Relaxed structures from a DFT study of Y on Mo's site in free-standing monolayer 2H-MoTe2

They can include metastable forms and reference structures, such as a clean host or a free molecule. Learned potentials proposed many of the starting structures, and made any amorphous part.

A slab (Mo80Te162Y, net moment 3 μB), relaxed in r2SCAN+rVV10:
243
Lattice="31.8562 0 0 -15.9281 27.5883 0 0 0 20" pbc="T T F"
Te 0.001 2.282 8.13
Te -13.952 26.448 8.128
Te 13.953 26.446 8.129
Te 7.089 2.043 8.207
Te 10.629 2.046 8.205
Te 14.162 2.046 8.207
Te 17.695 2.046 8.207
Te 21.227 2.046 8.206
Te 24.768 2.043 8.206
Te 5.314 5.119 8.209
Te 8.853 5.112 8.21
Te 12.392 5.111 8.207
Te 15.928 5.111 8.207
Te 19.465 5.111 8.207
Te 23.004 5.111 8.21
Te 26.544 5.119 8.208
Te -1.789 5.218 8.176
Te 1.791 5.219 8.175
Te -3.554 8.216 8.205
Te 0.001 8.226 8.212
Te 3.555 8.216 8.206
Te 7.086 8.183 8.206
Te 10.622 8.176 8.207
Te 14.16 8.175 8.207
Te 17.697 8.175 8.207
Te 21.234 8.176 8.207
Te 24.772 8.183 8.208
Te 8.853 11.242 8.207
Te 12.391 11.239 8.207
Te 15.928 11.239 8.207
Te 19.466 11.239 8.207
Te 23.004 11.242 8.207
Te -5.315 11.256 8.205
Te -1.773 11.266 8.205
Te 1.772 11.266 8.204
Te 5.316 11.256 8.205
Te -7.078 14.305 8.205
Te -3.54 14.314 8.206
Te 0 14.317 8.206
Te 3.54 14.314 8.206
Te 7.079 14.305 8.205
Te 10.619 14.301 8.207
Te 14.159 14.301 8.207
Te 17.698 14.301 8.207
Te 21.238 14.301 8.207
Te -8.837 17.357 8.205
Te -5.302 17.366 8.206
Te -1.767 17.372 8.206
Te 1.768 17.372 8.205
Te 5.302 17.366 8.206
Te 8.838 17.357 8.205
Te 12.385 17.36 8.206
Te 15.928 17.366 8.211
Te 19.47 17.36 8.204
Te -10.591 20.403 8.205
Te -7.056 20.421 8.203
Te -3.529 20.43 8.206
Te 0 20.433 8.205
Te 3.529 20.43 8.206
Te 7.058 20.42 8.204
Te 10.591 20.402 8.206
Te 14.152 20.427 8.209
Te 17.704 20.427 8.208
Te -12.305 23.428 8.173
Te 12.305 23.427 8.175
Te -8.806 23.476 8.21
Te -5.285 23.49 8.204
Te -1.762 23.497 8.206
Te 1.762 23.497 8.206
Te 5.285 23.49 8.204
Te 8.806 23.476 8.211
Te -10.515 26.53 8.174
Te 10.516 26.53 8.174
Te -7.037 26.559 8.203
Te -3.522 26.564 8.205
Te 0 26.566 8.205
Te 3.522 26.564 8.205
Te 7.037 26.559 8.203
Te 3.52 2.032 8.252
Te 28.339 2.031 8.252
Te 15.928 23.523 8.254
Y 0.001 -0.001 10
Mo 10.646 0.002 10.001
Mo 14.166 0 10.002
Mo 17.69 0.001 10.002
Mo 21.21 0.002 10.002
Mo 5.324 3.074 10.001
Mo 8.859 3.062 10.001
Mo 12.394 3.068 10.002
Mo 15.928 3.069 10.002
Mo 19.463 3.068 10.002
Mo 22.998 3.062 10
Mo 26.533 3.073 10
Mo -1.784 3.244 10.001
Mo 1.785 3.245 10.001
Mo 7.081 6.141 10.002
Mo 10.624 6.134 10.002
Mo 14.16 6.132 10.002
Mo 17.696 6.132 10.002
Mo 21.232 6.134 10.002
Mo 24.775 6.141 10.001
Mo -3.552 6.178 10.002
Mo 0.001 6.181 10.003
Mo 3.553 6.177 10.003
Mo -5.322 9.22 10.003
Mo -1.78 9.233 10.002
Mo 1.78 9.233 10.003
Mo 5.325 9.219 10.003
Mo 8.854 9.199 10.002
Mo 12.391 9.197 10.002
Mo 15.928 9.196 10.002
Mo 19.466 9.197 10.002
Mo 23.003 9.199 10.002
Mo -7.083 12.268 10.002
Mo -3.543 12.276 10.002
Mo 0 12.279 10.002
Mo 3.543 12.276 10.002
Mo 7.084 12.268 10.002
Mo 10.622 12.26 10.002
Mo 14.159 12.259 10.002
Mo 17.698 12.259 10.002
Mo 21.235 12.26 10.002
Mo -8.845 15.32 10.002
Mo -5.309 15.327 10.002
Mo -1.77 15.333 10.002
Mo 1.77 15.333 10.002
Mo 5.309 15.327 10.002
Mo 8.846 15.32 10.002
Mo 12.388 15.321 10.002
Mo 15.928 15.321 10.002
Mo 19.468 15.321 10.002
Mo -7.068 18.382 10.002
Mo -3.534 18.389 10.002
Mo 0 18.392 10.002
Mo 3.535 18.389 10.002
Mo 7.069 18.382 10.002
Mo 10.607 18.367 10.002
Mo 14.15 18.385 10.003
Mo 17.706 18.385 10.002
Mo 21.248 18.367 10.001
Mo -12.355 21.424 10.001
Mo -8.822 21.43 10.001
Mo -5.294 21.449 10.002
Mo 5.294 21.449 10.002
Mo 8.822 21.43 10.002
Mo 12.354 21.423 10.003
Mo 15.928 21.439 10.002
Mo -1.764 21.455 10.002
Mo 1.765 21.455 10.002
Mo -14.009 24.42 10
Mo 14.01 24.42 10.002
Mo -10.577 24.497 10
Mo -7.042 24.514 10.001
Mo -3.525 24.519 10.002
Mo 0 24.523 10.002
Mo 3.525 24.519 10.002
Mo 7.042 24.514 10.001
Mo 10.576 24.498 10.001
Mo -12.227 27.512 10
Mo 12.228 27.511 10
Mo -8.802 27.575 10
Mo 8.803 27.576 10
Te 3.52 2.031 11.75
Te 28.338 2.031 11.749
Te 15.928 23.525 11.749
Te 7.09 2.042 11.794
Te 10.629 2.045 11.797
Te 14.162 2.046 11.796
Te 17.695 2.046 11.796
Te 21.227 2.046 11.798
Te 24.768 2.042 11.793
Te 5.314 5.118 11.796
Te 8.853 5.111 11.793
Te 12.392 5.111 11.796
Te 15.928 5.111 11.797
Te 19.465 5.111 11.797
Te 23.004 5.111 11.792
Te 26.544 5.118 11.794
Te -1.79 5.217 11.828
Te 1.791 5.217 11.829
Te -3.554 8.215 11.799
Te 0 8.225 11.794
Te 3.554 8.215 11.8
Te 7.086 8.182 11.798
Te 10.622 8.176 11.796
Te 14.16 8.175 11.796
Te 17.697 8.175 11.796
Te 21.234 8.176 11.797
Te 24.772 8.183 11.798
Te 8.853 11.242 11.796
Te 12.391 11.239 11.797
Te 15.928 11.239 11.796
Te 19.466 11.239 11.797
Te 23.004 11.242 11.797
Te -5.315 11.256 11.799
Te -1.773 11.266 11.799
Te 1.772 11.266 11.8
Te 5.316 11.256 11.798
Te -7.078 14.305 11.799
Te -3.54 14.314 11.798
Te 0 14.317 11.798
Te 3.54 14.313 11.798
Te 7.079 14.305 11.799
Te 10.619 14.301 11.796
Te 14.159 14.301 11.797
Te 17.698 14.302 11.797
Te 21.238 14.301 11.797
Te -8.838 17.357 11.799
Te -5.302 17.366 11.798
Te -1.767 17.372 11.799
Te 1.768 17.372 11.799
Te 5.303 17.366 11.798
Te 8.838 17.357 11.799
Te 12.385 17.36 11.798
Te 15.929 17.366 11.793
Te 19.47 17.36 11.798
Te -10.591 20.403 11.798
Te -7.057 20.421 11.801
Te -3.529 20.43 11.798
Te 0 20.433 11.799
Te 3.53 20.43 11.798
Te 7.058 20.42 11.8
Te 10.591 20.403 11.8
Te 14.152 20.427 11.797
Te 17.705 20.427 11.796
Te -12.305 23.429 11.828
Te 12.305 23.428 11.829
Te -8.806 23.476 11.791
Te -5.285 23.49 11.8
Te -1.762 23.497 11.798
Te 1.763 23.497 11.798
Te 5.286 23.49 11.8
Te 8.805 23.477 11.793
Te -10.515 26.53 11.826
Te 10.515 26.531 11.827
Te -7.037 26.559 11.797
Te -3.522 26.564 11.798
Te 0 26.566 11.799
Te 3.522 26.564 11.799
Te 7.037 26.56 11.797
Te 0.001 2.281 11.872
Te -13.953 26.447 11.872
Te 13.954 26.446 11.872

A slab (Mo35Te72Y, charge -1, net moment 2 μB), relaxed in rev-vdW-DF2:
108
Lattice="21.2289 0 0 -10.6145 18.3848 0 0 0 20" pbc="T T F"
Te 0.005 2.243 8.097
Te -8.67 17.267 8.097
Te 8.652 17.251 8.12
Te 3.54 2.044 8.194
Te 7.083 2.042 8.197
Te 10.615 2.043 8.193
Te 14.156 2.037 8.192
Te 17.731 2.023 8.246
Te 5.311 5.113 8.196
Te 8.849 5.108 8.188
Te 12.386 5.105 8.197
Te 15.925 5.106 8.192
Te -1.784 5.192 8.158
Te 1.788 5.163 8.196
Te -3.54 8.19 8.19
Te 0.004 8.199 8.189
Te 3.539 8.19 8.177
Te 7.077 8.171 8.192
Te 10.614 8.174 8.197
Te 14.151 8.17 8.187
Te -5.292 11.224 8.19
Te -1.764 11.238 8.181
Te 1.76 11.236 8.186
Te 5.288 11.218 8.187
Te 8.842 11.241 8.191
Te 12.385 11.238 8.191
Te -7.01 14.243 8.156
Te 6.996 14.236 8.153
Te -3.513 14.289 8.189
Te -0.004 14.291 8.185
Te 3.506 14.281 8.191
Te 10.616 14.345 8.247
Te 5.214 17.326 8.155
Te -5.25 17.351 8.196
Te -1.752 17.355 8.176
Te 1.745 17.356 8.187
Y 0.014 0.006 10
Mo 3.622 0.007 10
Mo 1.817 3.132 10
Mo 5.309 3.066 10
Mo 8.852 3.071 10.001
Mo 12.388 3.055 10.001
Mo 15.917 3.067 10.001
Mo -1.745 3.219 10.001
Mo 7.086 6.131 10.001
Mo 10.613 6.127 10.001
Mo 14.159 6.133 10.001
Mo -3.542 6.155 10.001
Mo -0.018 6.169 10.001
Mo 3.555 6.18 10.001
Mo -1.767 9.213 10.001
Mo 1.777 9.206 10.001
Mo 5.299 9.189 10.001
Mo 8.84 9.201 10.001
Mo 12.392 9.195 10.001
Mo 15.918 9.19 10.001
Mo -7.056 12.24 10
Mo -3.52 12.248 10.001
Mo 3.522 12.243 10.001
Mo 7.046 12.236 10
Mo 10.614 12.25 10
Mo -0.004 12.254 10.001
Mo 8.688 15.228 10
Mo -8.697 15.263 10
Mo -5.282 15.285 10
Mo -1.754 15.321 10.001
Mo 1.749 15.313 10.001
Mo 5.27 15.298 10.001
Mo 6.92 18.298 10.001
Mo -3.485 18.372 10.001
Mo -0.007 18.379 10.001
Mo 3.505 18.369 10.001
Te 3.539 2.044 11.807
Te 7.082 2.042 11.804
Te 10.615 2.043 11.809
Te 14.157 2.037 11.81
Te 17.731 2.023 11.755
Te 5.311 5.113 11.805
Te 8.848 5.108 11.813
Te 12.386 5.105 11.805
Te 15.925 5.106 11.81
Te -1.784 5.192 11.843
Te 1.788 5.162 11.805
Te -3.54 8.19 11.812
Te 0.004 8.199 11.813
Te 3.539 8.19 11.825
Te 7.077 8.171 11.809
Te 10.614 8.174 11.804
Te 14.151 8.17 11.814
Te -5.293 11.224 11.811
Te -1.764 11.238 11.82
Te 1.76 11.236 11.816
Te 5.289 11.218 11.814
Te 8.842 11.241 11.81
Te 12.384 11.239 11.81
Te -7.011 14.244 11.845
Te 6.997 14.236 11.847
Te -3.513 14.289 11.812
Te -0.004 14.291 11.816
Te 3.506 14.281 11.811
Te 10.616 14.345 11.753
Te 5.214 17.326 11.846
Te -5.251 17.351 11.805
Te -1.752 17.355 11.825
Te 1.745 17.356 11.815
Te 0.005 2.242 11.903
Te -8.67 17.267 11.903
Te 8.652 17.251 11.88

A slab (Mo80Te162Y, charge -1, net moment 2 μB), relaxed in r2SCAN+rVV10:
243
Lattice="31.8562 0 0 -15.9281 27.5883 0 0 0 20" pbc="T T F"
Te 0.004 2.259 8.119
Te 13.945 26.443 8.129
Te -13.969 26.462 8.119
Te 3.546 2.047 8.209
Te 7.093 2.043 8.212
Te 10.628 2.042 8.209
Te 14.163 2.043 8.205
Te 17.696 2.043 8.207
Te 21.23 2.042 8.206
Te 24.775 2.036 8.208
Te 5.316 5.121 8.212
Te 8.855 5.113 8.204
Te 12.392 5.11 8.207
Te 15.93 5.11 8.206
Te 19.468 5.109 8.206
Te 23.01 5.106 8.212
Te 26.551 5.111 8.207
Te -1.785 5.215 8.172
Te 1.793 5.179 8.213
Te -3.547 8.212 8.208
Te 0.007 8.221 8.206
Te 3.55 8.215 8.195
Te 7.082 8.183 8.209
Te 10.621 8.177 8.207
Te 14.16 8.175 8.206
Te 17.699 8.175 8.207
Te 21.238 8.174 8.207
Te 24.776 8.178 8.206
Te 8.851 11.244 8.205
Te 12.39 11.241 8.206
Te 15.929 11.24 8.207
Te 19.468 11.24 8.206
Te 23.008 11.241 8.208
Te -5.312 11.255 8.204
Te -1.769 11.264 8.202
Te 1.773 11.266 8.205
Te 5.313 11.257 8.204
Te -7.076 14.307 8.204
Te -3.538 14.313 8.205
Te 0 14.317 8.204
Te 3.537 14.314 8.202
Te 7.075 14.306 8.204
Te 10.617 14.304 8.207
Te 14.159 14.305 8.206
Te 17.698 14.306 8.206
Te 21.239 14.304 8.208
Te -8.837 17.361 8.204
Te -5.302 17.367 8.205
Te -1.768 17.371 8.203
Te 1.765 17.371 8.203
Te 5.298 17.365 8.203
Te 8.833 17.357 8.203
Te 12.384 17.365 8.205
Te 15.927 17.374 8.212
Te 19.471 17.368 8.205
Te -10.59 20.411 8.207
Te -7.058 20.424 8.201
Te -3.529 20.429 8.203
Te -0.002 20.431 8.203
Te 3.525 20.427 8.203
Te 7.051 20.417 8.202
Te 10.585 20.401 8.204
Te 14.151 20.438 8.208
Te 17.702 20.438 8.206
Te -12.304 23.435 8.171
Te 12.291 23.426 8.168
Te -8.805 23.484 8.205
Te -5.285 23.491 8.204
Te -1.763 23.495 8.202
Te 1.76 23.494 8.203
Te 5.279 23.486 8.202
Te 8.795 23.47 8.208
Te 10.505 26.52 8.169
Te -10.546 26.552 8.213
Te -7.038 26.555 8.194
Te -3.523 26.561 8.203
Te -0.001 26.563 8.204
Te 3.52 26.56 8.203
Te 7.032 26.554 8.204
Te 28.357 2.023 8.268
Te 15.93 23.547 8.268
Y -0.001 -0.001 10
Mo 3.637 0.009 10
Mo 14.167 -0.002 10
Mo 21.206 -0.003 10
Mo 1.826 3.145 10
Mo 5.317 3.07 10
Mo 8.863 3.072 10
Mo 12.399 3.065 10
Mo 15.929 3.066 10
Mo 19.465 3.066 10
Mo 23.002 3.056 10.001
Mo 26.536 3.071 10.001
Mo -1.745 3.244 10.001
Mo 7.092 6.139 10
Mo 10.624 6.134 10
Mo 14.162 6.133 10
Mo 17.699 6.131 10
Mo 21.235 6.132 10.001
Mo 24.782 6.137 10.001
Mo -3.549 6.173 10.001
Mo -0.016 6.189 10.001
Mo 3.564 6.199 10
Mo -5.321 9.22 10.001
Mo -1.769 9.235 10.001
Mo 1.784 9.231 10
Mo 5.313 9.222 10
Mo 8.854 9.205 10
Mo 12.392 9.198 10
Mo 15.929 9.197 10
Mo 19.469 9.197 10
Mo 23.007 9.197 10.001
Mo -7.079 12.27 10.001
Mo -3.54 12.275 10.001
Mo -0.001 12.282 10
Mo 3.543 12.281 10
Mo 7.082 12.269 10
Mo 10.62 12.262 10
Mo 14.159 12.262 10
Mo 17.699 12.262 10
Mo 21.237 12.261 10
Mo -8.842 15.323 10
Mo -5.307 15.328 10
Mo -1.769 15.334 10
Mo 1.769 15.334 10
Mo 5.305 15.328 10
Mo 8.841 15.321 10
Mo 12.388 15.324 10
Mo 15.928 15.324 10
Mo 19.468 15.326 10
Mo -10.604 18.37 10
Mo -7.067 18.385 10
Mo -3.532 18.389 10
Mo -0.002 18.391 10
Mo 3.531 18.388 10
Mo 7.063 18.38 10
Mo 10.6 18.366 10
Mo 14.147 18.392 10
Mo 17.706 18.393 10
Mo -12.357 21.428 10
Mo -8.815 21.439 10
Mo -5.293 21.446 10
Mo 5.288 21.445 10
Mo 8.813 21.426 10
Mo 12.346 21.422 10
Mo 15.927 21.445 10
Mo -1.765 21.453 10
Mo 1.762 21.452 10
Mo 13.981 24.42 10
Mo -13.99 24.455 10
Mo -10.576 24.48 10
Mo -7.042 24.518 10
Mo -3.521 24.516 10
Mo -0.001 24.518 10
Mo 3.521 24.515 10
Mo 7.033 24.507 10
Mo 10.56 24.489 10.001
Mo 12.211 27.487 10.001
Mo -8.778 27.575 10
Mo -5.285 27.579 10
Mo 1.761 27.584 10
Mo 8.797 27.569 10.001
Te 28.358 2.022 11.734
Te 15.93 23.548 11.733
Te 3.546 2.047 11.791
Te 7.093 2.043 11.788
Te 10.628 2.042 11.791
Te 14.163 2.043 11.795
Te 17.696 2.043 11.793
Te 21.23 2.042 11.795
Te 24.775 2.036 11.794
Te 5.316 5.121 11.789
Te 8.855 5.112 11.795
Te 12.392 5.11 11.793
Te 15.929 5.11 11.794
Te 19.468 5.109 11.795
Te 23.009 5.106 11.789
Te 26.551 5.111 11.795
Te -1.785 5.215 11.829
Te 1.794 5.179 11.787
Te -3.547 8.212 11.794
Te 0.007 8.221 11.795
Te 3.551 8.215 11.806
Te 7.082 8.183 11.791
Te 10.621 8.177 11.793
Te 14.16 8.175 11.794
Te 17.699 8.175 11.793
Te 21.238 8.174 11.794
Te 24.776 8.178 11.796
Te 8.851 11.244 11.795
Te 12.39 11.241 11.794
Te 15.929 11.24 11.793
Te 19.468 11.24 11.794
Te 23.007 11.241 11.793
Te -5.312 11.255 11.797
Te -1.769 11.265 11.799
Te 1.773 11.266 11.796
Te 5.313 11.257 11.796
Te -7.076 14.307 11.797
Te -3.538 14.313 11.796
Te 0 14.317 11.797
Te 3.538 14.314 11.798
Te 7.075 14.306 11.796
Te 10.617 14.304 11.793
Te 14.158 14.305 11.794
Te 17.698 14.305 11.794
Te 21.239 14.305 11.793
Te -8.837 17.361 11.797
Te -5.301 17.368 11.796
Te -1.768 17.372 11.797
Te 1.765 17.371 11.797
Te 5.298 17.365 11.796
Te 8.833 17.356 11.797
Te 12.384 17.365 11.795
Te 15.927 17.373 11.789
Te 19.471 17.368 11.795
Te -10.589 20.411 11.793
Te -7.057 20.424 11.799
Te -3.529 20.43 11.796
Te -0.002 20.431 11.796
Te 3.525 20.427 11.797
Te 7.051 20.417 11.799
Te 10.585 20.401 11.796
Te 14.151 20.437 11.793
Te 17.702 20.438 11.794
Te -12.304 23.435 11.829
Te 12.291 23.426 11.833
Te -8.804 23.484 11.795
Te -5.285 23.491 11.795
Te -1.763 23.495 11.797
Te 1.759 23.494 11.796
Te 5.279 23.486 11.799
Te 8.795 23.47 11.793
Te 10.505 26.52 11.833
Te -10.546 26.552 11.787
Te -7.038 26.556 11.805
Te -3.523 26.561 11.796
Te -0.001 26.563 11.796
Te 3.52 26.56 11.797
Te 7.032 26.554 11.797
Te 0.004 2.259 11.881
Te 13.945 26.443 11.872
Te -13.969 26.462 11.881

A slab (Mo35Te72Y, charge -2, net moment 1 μB), relaxed in rev-vdW-DF2:
108
Lattice="21.2289 0 0 -10.6145 18.3848 0 0 0 20" pbc="T T F"
Te 0.007 2.246 8.094
Te -1.777 5.198 8.149
Te -8.701 17.279 8.072
Te 5.226 17.325 8.15
Te 8.675 17.257 8.094
Te 3.524 2.033 8.216
Te 7.078 2.038 8.196
Te 10.617 2.039 8.194
Te 14.165 2.033 8.193
Te 5.302 5.109 8.199
Te 8.846 5.106 8.195
Te 12.392 5.102 8.201
Te 15.937 5.101 8.193
Te 1.78 5.174 8.185
Te -3.538 8.193 8.193
Te 0.003 8.205 8.19
Te 3.538 8.193 8.182
Te 7.074 8.172 8.198
Te 10.615 8.171 8.194
Te 14.157 8.17 8.193
Te -5.293 11.231 8.184
Te -1.766 11.244 8.185
Te 1.76 11.241 8.188
Te 5.288 11.225 8.182
Te 8.841 11.238 8.198
Te 12.388 11.235 8.196
Te -7.045 14.268 8.189
Te -3.523 14.29 8.19
Te -0.006 14.293 8.185
Te 3.511 14.28 8.19
Te 7.026 14.258 8.187
Te 10.615 14.314 8.213
Te -5.263 17.351 8.187
Te -1.759 17.353 8.184
Te 1.751 17.353 8.193
Te 17.753 2.007 8.267
Y 0.007 -0.001 9.999
Mo 12.391 3.05 10.001
Mo 5.313 3.063 10.001
Mo 8.851 3.063 10.001
Mo 15.922 3.064 10.001
Mo -1.729 3.246 10.001
Mo 1.804 3.169 10.001
Mo 7.077 6.129 10.002
Mo 10.616 6.127 10.001
Mo 14.169 6.129 10.001
Mo -3.531 6.156 10.001
Mo -0.017 6.175 10.001
Mo 3.544 6.178 10.002
Mo -5.306 9.201 10.001
Mo -1.766 9.217 10.001
Mo 1.774 9.211 10.002
Mo 5.296 9.199 10.002
Mo 8.845 9.191 10.002
Mo 12.387 9.187 10.001
Mo -7.046 12.231 10.001
Mo -3.527 12.25 10.001
Mo 3.524 12.244 10.002
Mo 7.037 12.226 10.002
Mo -0.005 12.259 10.002
Mo 10.617 12.252 10.001
Mo 8.778 15.24 10
Mo -8.789 15.272 10
Mo -5.278 15.304 10.001
Mo -1.758 15.314 10.001
Mo 1.75 15.306 10.002
Mo 5.258 15.312 10.001
Mo 6.942 18.259 10.001
Mo -7.005 18.354 10.001
Mo -3.501 18.372 10.001
Mo -0.006 18.378 10.001
Mo 3.517 18.366 10.001
Te 17.753 2.007 11.735
Te 3.523 2.033 11.786
Te 7.078 2.039 11.807
Te 10.617 2.04 11.808
Te 14.165 2.033 11.809
Te 5.302 5.108 11.804
Te 8.846 5.106 11.808
Te 12.392 5.102 11.801
Te 15.937 5.101 11.808
Te 1.78 5.172 11.817
Te -3.539 8.192 11.809
Te 0.002 8.204 11.812
Te 3.538 8.193 11.821
Te 7.074 8.172 11.806
Te 10.616 8.17 11.808
Te 14.157 8.17 11.809
Te -5.294 11.231 11.819
Te -1.766 11.244 11.818
Te 1.76 11.241 11.815
Te 5.289 11.225 11.821
Te 8.841 11.238 11.805
Te 12.388 11.235 11.806
Te -7.045 14.268 11.813
Te -3.523 14.29 11.813
Te -0.006 14.293 11.818
Te 3.511 14.281 11.813
Te 7.027 14.259 11.815
Te 10.615 14.315 11.788
Te -5.264 17.351 11.815
Te -1.759 17.353 11.819
Te 1.751 17.353 11.81
Te 0.007 2.243 11.906
Te -1.777 5.197 11.853
Te -8.703 17.281 11.928
Te 5.226 17.325 11.852
Te 8.678 17.259 11.905

A slab (Mo80Te162Y, charge -2, net moment 1 μB), relaxed in r2SCAN+rVV10:
243
Lattice="31.8562 0 0 -15.9281 27.5883 0 0 0 20" pbc="T T F"
Te 0.008 2.264 8.12
Te -13.981 26.464 8.093
Te 13.972 26.45 8.12
Te 3.527 2.034 8.233
Te 7.083 2.038 8.217
Te 10.622 2.038 8.217
Te 14.16 2.04 8.216
Te 17.698 2.04 8.217
Te 21.236 2.039 8.213
Te 24.783 2.033 8.211
Te 5.305 5.118 8.218
Te 8.847 5.109 8.215
Te 12.388 5.107 8.217
Te 15.929 5.107 8.217
Te 19.471 5.107 8.215
Te 23.016 5.104 8.219
Te 26.56 5.109 8.211
Te -1.779 5.224 8.167
Te 1.788 5.195 8.205
Te -3.544 8.217 8.213
Te 0.007 8.232 8.211
Te 3.548 8.222 8.203
Te 7.077 8.183 8.217
Te 10.617 8.175 8.217
Te 14.158 8.174 8.217
Te 17.699 8.173 8.217
Te 21.241 8.173 8.215
Te 24.78 8.178 8.213
Te 8.847 11.244 8.216
Te 12.387 11.24 8.218
Te 15.928 11.24 8.217
Te 19.47 11.24 8.217
Te 23.01 11.242 8.217
Te -5.309 11.259 8.212
Te -1.769 11.272 8.21
Te 1.772 11.274 8.212
Te 5.311 11.261 8.213
Te -7.074 14.309 8.214
Te -3.537 14.318 8.215
Te 0 14.322 8.214
Te 3.536 14.319 8.214
Te 7.073 14.309 8.215
Te 10.614 14.304 8.216
Te 14.157 14.306 8.217
Te 17.699 14.306 8.217
Te 21.242 14.305 8.216
Te -8.835 17.363 8.214
Te -5.299 17.369 8.214
Te -1.767 17.374 8.215
Te 1.764 17.374 8.215
Te 5.296 17.367 8.214
Te 8.831 17.359 8.213
Te 12.38 17.368 8.217
Te 15.927 17.372 8.215
Te 19.474 17.37 8.217
Te -10.588 20.415 8.206
Te -7.057 20.424 8.213
Te -3.529 20.43 8.215
Te -0.002 20.432 8.215
Te 3.524 20.427 8.214
Te 7.051 20.417 8.213
Te 10.582 20.405 8.203
Te 14.148 20.435 8.217
Te 17.705 20.435 8.216
Te 12.324 23.443 8.205
Te -12.336 23.454 8.204
Te -8.812 23.48 8.211
Te -5.288 23.488 8.213
Te -1.764 23.493 8.215
Te 1.76 23.493 8.215
Te 5.282 23.484 8.21
Te 8.802 23.466 8.211
Te 15.93 23.517 8.232
Te -10.552 26.544 8.204
Te 7.04 26.549 8.213
Te 10.514 26.517 8.167
Te -7.046 26.551 8.206
Te -3.526 26.558 8.214
Te -0.001 26.56 8.214
Te 3.523 26.557 8.212
Te 28.375 2.01 8.28
Mo 5.314 3.069 10.004
Mo 8.856 3.066 10.007
Mo 12.394 3.062 10.009
Mo 15.929 3.063 10.01
Mo 19.469 3.063 10.008
Mo 23.008 3.053 10.005
Mo 26.541 3.068 10.002
Mo 1.806 3.183 10.001
Mo -1.737 3.267 10
Mo 7.082 6.14 10.007
Mo 10.619 6.132 10.009
Mo 14.16 6.13 10.01
Mo 17.7 6.128 10.009
Mo 21.239 6.13 10.007
Mo 24.789 6.136 10.005
Mo -3.543 6.178 10.003
Mo -0.012 6.201 10.003
Mo 3.553 6.204 10.005
Mo -5.318 9.224 10.007
Mo -1.77 9.243 10.007
Mo 1.783 9.242 10.007
Mo 5.312 9.227 10.008
Mo 8.85 9.204 10.009
Mo 12.389 9.197 10.01
Mo 15.929 9.196 10.01
Mo 19.471 9.195 10.009
Mo 23.01 9.196 10.008
Mo -7.077 12.271 10.009
Mo -3.539 12.28 10.009
Mo -0.001 12.288 10.01
Mo 3.541 12.286 10.01
Mo 7.079 12.272 10.01
Mo 10.616 12.263 10.01
Mo 14.158 12.261 10.01
Mo 17.699 12.26 10.009
Mo 21.24 12.262 10.009
Mo -8.841 15.323 10.01
Mo -5.305 15.331 10.011
Mo -1.768 15.338 10.011
Mo 1.768 15.337 10.012
Mo 5.302 15.331 10.011
Mo 8.84 15.322 10.01
Mo 12.382 15.322 10.009
Mo 15.927 15.326 10.008
Mo 19.473 15.324 10.009
Mo -10.598 18.379 10.008
Mo -7.063 18.383 10.01
Mo -3.532 18.39 10.012
Mo -0.002 18.393 10.012
Mo 3.53 18.389 10.012
Mo 7.059 18.379 10.01
Mo 10.593 18.375 10.008
Mo 14.152 18.385 10.007
Mo 17.701 18.386 10.007
Mo -12.344 21.418 10.005
Mo -8.82 21.435 10.007
Mo -5.29 21.446 10.01
Mo 5.286 21.445 10.01
Mo 8.816 21.423 10.007
Mo 12.332 21.409 10.005
Mo -1.764 21.452 10.012
Mo 1.761 21.451 10.012
Mo 15.927 21.452 10.003
Mo 14.076 24.433 10.001
Mo -14.082 24.45 10.001
Mo -10.57 24.495 10.004
Mo -7.045 24.509 10.008
Mo -3.524 24.514 10.01
Mo -0.001 24.517 10.011
Mo 3.524 24.513 10.01
Mo 7.038 24.499 10.007
Mo 10.552 24.499 10.003
Mo 12.231 27.459 10
Y -15.906 27.576 9.998
Mo -12.287 27.557 10.001
Mo -8.793 27.57 10.005
Mo -5.287 27.577 10.008
Mo -1.763 27.583 10.01
Mo 1.763 27.581 10.009
Mo 5.281 27.582 10.007
Mo 8.806 27.568 10.004
Te 28.376 2.009 11.721
Te 3.524 2.033 11.771
Te 7.08 2.037 11.794
Te 10.62 2.038 11.799
Te 14.16 2.041 11.803
Te 17.699 2.041 11.801
Te 21.238 2.039 11.801
Te 24.786 2.032 11.796
Te 5.303 5.116 11.792
Te 8.845 5.108 11.8
Te 12.387 5.107 11.801
Te 15.929 5.107 11.802
Te 19.472 5.106 11.801
Te 23.018 5.103 11.793
Te 26.561 5.106 11.796
Te -1.779 5.221 11.837
Te 1.786 5.191 11.801
Te -3.544 8.214 11.798
Te 0.006 8.228 11.8
Te 3.547 8.218 11.811
Te 7.076 8.181 11.799
Te 10.616 8.174 11.802
Te 14.158 8.173 11.803
Te 17.7 8.173 11.801
Te 21.242 8.172 11.801
Te 24.782 8.176 11.8
Te 8.847 11.243 11.804
Te 12.387 11.24 11.802
Te 15.929 11.24 11.802
Te 19.47 11.239 11.802
Te 23.01 11.24 11.8
Te -5.31 11.256 11.805
Te -1.769 11.269 11.808
Te 1.771 11.271 11.806
Te 5.31 11.259 11.806
Te -7.075 14.308 11.806
Te -3.538 14.316 11.806
Te -0.001 14.321 11.808
Te 3.536 14.317 11.809
Te 7.074 14.308 11.806
Te 10.615 14.305 11.804
Te 14.157 14.307 11.802
Te 17.699 14.307 11.801
Te 21.241 14.305 11.802
Te -8.837 17.364 11.805
Te -5.301 17.369 11.807
Te -1.768 17.374 11.809
Te 1.765 17.373 11.809
Te 5.297 17.367 11.809
Te 8.833 17.36 11.806
Te 12.381 17.37 11.799
Te 15.927 17.374 11.799
Te 19.473 17.372 11.799
Te -10.591 20.416 11.807
Te -7.06 20.425 11.806
Te -3.53 20.43 11.808
Te -0.002 20.432 11.809
Te 3.526 20.429 11.808
Te 7.053 20.419 11.805
Te 10.584 20.407 11.81
Te 14.149 20.437 11.792
Te 17.704 20.438 11.793
Te 12.326 23.446 11.8
Te -12.339 23.457 11.803
Te -8.815 23.482 11.801
Te -5.29 23.49 11.806
Te -1.764 23.494 11.808
Te 1.762 23.494 11.806
Te 5.285 23.486 11.808
Te 8.805 23.469 11.8
Te 15.93 23.519 11.772
Te -10.555 26.545 11.803
Te 10.518 26.518 11.837
Te -7.049 26.552 11.807
Te -3.528 26.559 11.805
Te -0.001 26.561 11.806
Te 3.525 26.558 11.805
Te 7.043 26.55 11.798
Te 0.007 2.261 11.879
Te -13.985 26.466 11.907
Te 13.974 26.452 11.879
